Relaxed surfaces of ZrOs2Si2 (Pbca)

Miller indices refer to the conventional cell with roughly a = 5.4 Å, b = 15.3 Å, c = 7.3 Å. A slab's termination, or an adsorbate's site, needn't be the most stable one. Unless it was free, the lattice is the bulk crystal's, which may come from another functional.

A (010) slab (16 Os, 16 Si and 8 Zr atoms), relaxed in RPBE:
40
Lattice="5.4003 0 0 0 7.509 0 0 0 29.1343" pbc="T T F"
Si 4.046 3.928 7.473
Si 1.346 7.336 7.473
Os 2.693 1.867 8.111
Os 5.393 1.888 8.111
Zr 1.349 4.402 8.558
Zr 4.049 6.862 8.558
Os 4.024 3.879 9.877
Os 1.324 7.384 9.877
Si 2.726 1.841 10.489
Si 0.026 1.914 10.489
Si 0.004 5.602 11.017
Si 2.704 5.662 11.017
Os 4.107 0.081 11.642
Os 1.407 3.674 11.642
Zr 1.319 0.725 12.746
Zr 4.019 3.029 12.746
Os 0.077 5.358 13.693
Os 2.777 5.906 13.693
Si 3.956 0.484 13.968
Si 1.255 3.27 13.968
Si 3.956 4.239 15.166
Si 1.255 7.025 15.166
Os 0.077 1.603 15.442
Os 2.777 2.151 15.442
Zr 1.319 4.48 16.389
Zr 4.019 6.783 16.389
Os 4.107 3.835 17.493
Os 1.407 7.428 17.493
Si 0.004 1.847 18.117
Si 2.704 1.907 18.117
Si 2.726 5.595 18.645
Si 0.026 5.668 18.645
Os 4.024 0.125 19.257
Os 1.324 3.63 19.257
Zr 1.349 0.647 20.577
Zr 4.049 3.107 20.577
Os 2.693 5.621 21.023
Os 5.393 5.642 21.023
Si 4.046 0.173 21.661
Si 1.346 3.581 21.661

A (010) slab with H added as an adsorbate (1 H, 16 Os, 16 Si and 8 Zr atoms), relaxed in RPBE with the first 30 atoms held:
41
Lattice="5.4003 0 0 0 7.509 0 0 0 29.1343" pbc="T T F"
Si 4.046 3.928 6.223
Si 1.346 7.336 6.223
Os 2.693 1.867 6.861
Os 5.393 1.888 6.861
Zr 1.349 4.402 7.308
Zr 4.049 6.862 7.308
Os 4.024 3.879 8.627
Os 1.324 7.384 8.627
Si 2.726 1.841 9.239
Si 0.026 1.914 9.239
Si 0.004 5.602 9.767
Si 2.704 5.662 9.767
Os 4.107 0.081 10.392
Os 1.407 3.674 10.392
Zr 1.319 0.725 11.496
Zr 4.019 3.029 11.496
Os 0.077 5.358 12.443
Os 2.777 5.906 12.443
Si 3.956 0.484 12.718
Si 1.255 3.27 12.718
Si 3.956 4.239 13.916
Si 1.255 7.025 13.916
Os 0.077 1.603 14.192
Os 2.777 2.151 14.192
Zr 1.319 4.48 15.139
Zr 4.019 6.783 15.139
Os 4.107 3.835 16.243
Os 1.407 7.428 16.243
Si 0.004 1.847 16.867
Si 2.704 1.907 16.867
Si 2.726 5.598 17.416
Si 0.029 5.671 17.424
Os 4.023 0.119 18.02
Os 1.323 3.62 17.984
Zr 1.347 0.76 19.321
Zr 4.047 3.132 19.268
Os 0.075 5.701 19.819
Os 2.607 5.682 19.808
Si 4.039 0.163 20.429
Si 1.344 3.544 20.393
H 4.038 4.88 20.638

A (010) slab with H added as an adsorbate (1 H, 16 Os, 16 Si and 8 Zr atoms), relaxed in RPBE with the first 30 atoms held:
41
Lattice="5.4003 0 0 0 7.509 0 0 0 29.1343" pbc="T T F"
Si 4.046 3.928 6.223
Si 1.346 7.336 6.223
Os 2.693 1.867 6.861
Os 5.393 1.888 6.861
Zr 1.349 4.402 7.308
Zr 4.049 6.862 7.308
Os 4.024 3.879 8.627
Os 1.324 7.384 8.627
Si 2.726 1.841 9.239
Si 0.026 1.914 9.239
Si 0.004 5.602 9.767
Si 2.704 5.662 9.767
Os 4.107 0.081 10.392
Os 1.407 3.674 10.392
Zr 1.319 0.725 11.496
Zr 4.019 3.029 11.496
Os 0.077 5.358 12.443
Os 2.777 5.906 12.443
Si 3.956 0.484 12.718
Si 1.255 3.27 12.718
Si 3.956 4.239 13.916
Si 1.255 7.025 13.916
Os 0.077 1.603 14.192
Os 2.777 2.151 14.192
Zr 1.319 4.48 15.139
Zr 4.019 6.783 15.139
Os 4.107 3.835 16.243
Os 1.407 7.428 16.243
Si 0.004 1.847 16.867
Si 2.704 1.907 16.867
Si 2.713 5.574 17.394
Si 0.028 5.653 17.427
Os 4.023 0.133 17.942
Os 1.293 3.596 18.131
Zr 1.346 0.523 19.221
Zr 4.053 3.026 19.256
Os 2.76 5.645 19.763
Os 5.293 5.677 19.82
Si 4.037 0.294 20.366
Si 1.319 3.874 20.573
H 1.415 2.953 21.765

A (111) slab (32 Os, 32 Si and 16 Zr atoms), relaxed in RPBE:
80
Lattice="9.2493 0 0 3.1531 15.879 0 0 0 23.7692" pbc="T T F"
Si 5.311 13.891 7.413
Os 3.481 12.405 7.809
Zr 6.068 11.31 7.872
Si 10.19 13.529 7.963
Os 7.744 14.111 8.101
Si 4.609 0.61 8.609
Os 2.193 0.021 8.658
Si 9.306 1.364 8.713
Si 6.259 8.661 8.7
Os 10.097 15.877 8.722
Zr 9.206 6.659 8.942
Si 10.828 9.155 8.926
Zr 6.668 2.689 9.038
Os 3.992 9.671 9.123
Si 8.409 11.983 9.065
Os 8.436 9.637 9.213
Os 10.784 11.608 9.378
Si 2.25 5.122 9.547
Os 9.386 3.782 9.566
Zr 3.214 14.431 9.586
Zr 2.827 2.526 9.698
Si 4.292 11.852 9.917
Os 4.885 5.473 10.091
Si 7.325 4.993 10.238
Os 2.464 7.348 10.247
Os 6.469 13.062 10.276
Os 7.164 7.334 10.624
Si 4.767 7.926 10.707
Zr 9.129 14.095 10.702
Si 6.277 15.781 10.785
Si 7.762 0.583 10.93
Os 5.355 1.195 11.011
Si 9.561 8.537 11.094
Zr 6.444 10.287 11.06
Os 0.87 1.171 11.188
Si 4.899 3.472 11.394
Os 7.909 3.059 11.716
Zr 2.938 9.993 11.745
Si 11.308 12.559 11.671
Os 9.502 10.989 11.85
Os 2.9 4.89 11.92
Zr 9.465 5.886 12.025
Si 1.094 3.32 12.099
Os 4.494 12.82 12.053
Si 7.503 12.407 12.375
Os 11.532 14.708 12.581
Zr 5.958 5.592 12.709
Si 2.842 7.342 12.675
Os 7.047 14.684 12.758
Si 4.641 15.296 12.839
Si 6.126 0.098 12.984
Zr 3.273 1.784 13.067
Si 7.636 7.953 13.062
Os 5.238 8.545 13.145
Os 5.934 2.817 13.493
Os 9.939 8.531 13.522
Si 5.078 10.886 13.531
Os 7.517 10.406 13.678
Si 8.11 4.027 13.852
Zr 9.575 13.353 14.071
Zr 9.188 1.448 14.183
Si 10.152 10.757 14.222
Os 3.017 12.097 14.203
Os 1.618 4.27 14.391
Os 3.966 6.242 14.556
Os 8.41 6.208 14.646
Si 3.993 3.896 14.705
Zr 5.734 13.19 14.731
Si 1.574 6.724 14.843
Zr 3.196 9.22 14.827
Os 2.306 0.002 15.047
Si 6.143 7.218 15.069
Si 3.097 14.515 15.056
Os 10.21 15.858 15.111
Si 7.793 15.269 15.16
Os 4.659 1.768 15.668
Si 2.212 2.35 15.806
Zr 6.334 4.569 15.898
Os 8.921 3.474 15.96
Si 7.091 1.988 16.357

A (111) slab with H added as an adsorbate (1 H, 32 Os, 32 Si and 16 Zr atoms), relaxed in RPBE with the first 51 atoms held:
81
Lattice="9.2493 0 0 3.1531 15.879 0 0 0 23.7692" pbc="T T F"
Si 5.311 13.891 6.163
Zr 6.068 11.31 6.622
Os 3.481 12.405 6.559
Si 10.19 13.529 6.713
Os 7.744 14.111 6.851
Os 2.193 0.021 7.408
Si 4.609 0.61 7.359
Si 9.306 1.364 7.463
Si 6.259 8.661 7.45
Os 10.097 15.877 7.472
Zr 9.206 6.659 7.692
Si 10.828 9.155 7.676
Zr 6.668 2.689 7.788
Si 8.409 11.983 7.815
Os 3.992 9.671 7.873
Os 8.436 9.637 7.963
Os 10.784 11.608 8.128
Os 9.386 3.782 8.316
Si 2.25 5.122 8.297
Zr 3.214 14.431 8.336
Zr 2.827 2.526 8.448
Si 4.292 11.852 8.667
Os 4.885 5.473 8.841
Si 7.325 4.993 8.988
Os 2.464 7.348 8.997
Os 6.469 13.062 9.026
Os 7.164 7.334 9.374
Si 4.767 7.926 9.457
Zr 9.129 14.095 9.452
Si 6.277 15.781 9.535
Si 7.762 0.583 9.68
Os 5.355 1.195 9.761
Si 9.561 8.537 9.844
Zr 6.444 10.287 9.81
Os 0.87 1.171 9.938
Si 4.899 3.472 10.144
Si 11.308 12.559 10.421
Os 7.909 3.059 10.466
Zr 2.938 9.993 10.495
Os 9.502 10.989 10.6
Os 2.9 4.89 10.67
Si 1.094 3.32 10.849
Zr 9.465 5.886 10.775
Os 4.494 12.82 10.803
Si 7.503 12.407 11.125
Os 11.532 14.708 11.331
Si 2.842 7.342 11.425
Zr 5.958 5.592 11.459
Os 7.047 14.684 11.508
Si 4.641 15.296 11.589
Si 7.636 7.953 11.812
Si 6.112 0.092 11.737
Zr 3.275 1.784 11.818
Os 5.237 8.546 11.898
Os 5.938 2.819 12.242
Si 5.095 10.898 12.246
Os 9.939 8.53 12.273
Os 7.517 10.408 12.422
Si 8.114 4.028 12.602
Zr 9.586 13.351 12.818
Zr 9.195 1.454 12.929
Si 10.187 10.763 12.92
Os 1.619 4.273 13.138
Os 3.067 12.06 13.108
Os 3.969 6.245 13.307
Os 8.409 6.208 13.399
Si 3.995 3.898 13.459
Zr 5.825 13.199 13.485
Si 1.574 6.723 13.596
Zr 3.201 9.211 13.585
Os 2.325 0.006 13.793
Si 6.145 7.223 13.819
Si 3.135 14.535 13.789
Si 7.813 15.242 13.947
Os 10.226 15.863 13.85
Os 4.665 1.759 14.402
Si 2.213 2.35 14.549
Zr 6.339 4.575 14.646
H 3.395 11.376 14.602
Os 8.922 3.473 14.712
Si 7.089 1.991 15.1

A (111) slab with H added as an adsorbate (1 H, 32 Os, 32 Si and 16 Zr atoms), relaxed in RPBE with the first 51 atoms held:
81
Lattice="9.2493 0 0 3.1531 15.879 0 0 0 23.7692" pbc="T T F"
Si 5.311 13.891 6.163
Zr 6.068 11.31 6.622
Os 3.481 12.405 6.559
Si 10.19 13.529 6.713
Os 7.744 14.111 6.851
Os 2.193 0.021 7.408
Si 4.609 0.61 7.359
Si 9.306 1.364 7.463
Si 6.259 8.661 7.45
Os 10.097 15.877 7.472
Zr 9.206 6.659 7.692
Si 10.828 9.155 7.676
Zr 6.668 2.689 7.788
Si 8.409 11.983 7.815
Os 3.992 9.671 7.873
Os 8.436 9.637 7.963
Os 10.784 11.608 8.128
Os 9.386 3.782 8.316
Si 2.25 5.122 8.297
Zr 3.214 14.431 8.336
Zr 2.827 2.526 8.448
Si 4.292 11.852 8.667
Os 4.885 5.473 8.841
Si 7.325 4.993 8.988
Os 2.464 7.348 8.997
Os 6.469 13.062 9.026
Os 7.164 7.334 9.374
Si 4.767 7.926 9.457
Zr 9.129 14.095 9.452
Si 6.277 15.781 9.535
Si 7.762 0.583 9.68
Os 5.355 1.195 9.761
Si 9.561 8.537 9.844
Zr 6.444 10.287 9.81
Os 0.87 1.171 9.938
Si 4.899 3.472 10.144
Si 11.308 12.559 10.421
Os 7.909 3.059 10.466
Zr 2.938 9.993 10.495
Os 9.502 10.989 10.6
Os 2.9 4.89 10.67
Si 1.094 3.32 10.849
Zr 9.465 5.886 10.775
Os 4.494 12.82 10.803
Si 7.503 12.407 11.125
Os 11.532 14.708 11.331
Si 2.842 7.342 11.425
Zr 5.958 5.592 11.459
Os 7.047 14.684 11.508
Si 4.641 15.296 11.589
Si 7.636 7.953 11.812
Si 6.117 0.088 11.727
Zr 3.279 1.785 11.82
Os 5.238 8.55 11.892
Os 5.949 2.818 12.241
Os 9.94 8.527 12.275
Si 5.08 10.888 12.279
Os 7.518 10.404 12.426
Si 8.122 4.03 12.614
Zr 9.582 13.338 12.804
Zr 9.249 1.435 12.935
Si 10.162 10.753 12.963
Os 3.025 12.095 12.965
Os 1.586 4.244 13.143
Os 3.974 6.251 13.317
Si 3.995 3.91 13.449
Os 8.42 6.228 13.387
Zr 5.731 13.185 13.486
Si 1.584 6.72 13.596
Zr 3.199 9.224 13.578
Os 2.32 0.008 13.798
Si 6.143 7.246 13.813
Si 3.101 14.513 13.808
Os 10.212 15.843 13.84
Si 7.808 15.253 13.927
Os 4.662 1.771 14.395
Si 2.226 2.352 14.559
Zr 6.344 4.644 14.693
Os 8.901 3.666 14.795
Si 7.124 2.041 14.88
H 7.986 4.251 16.141
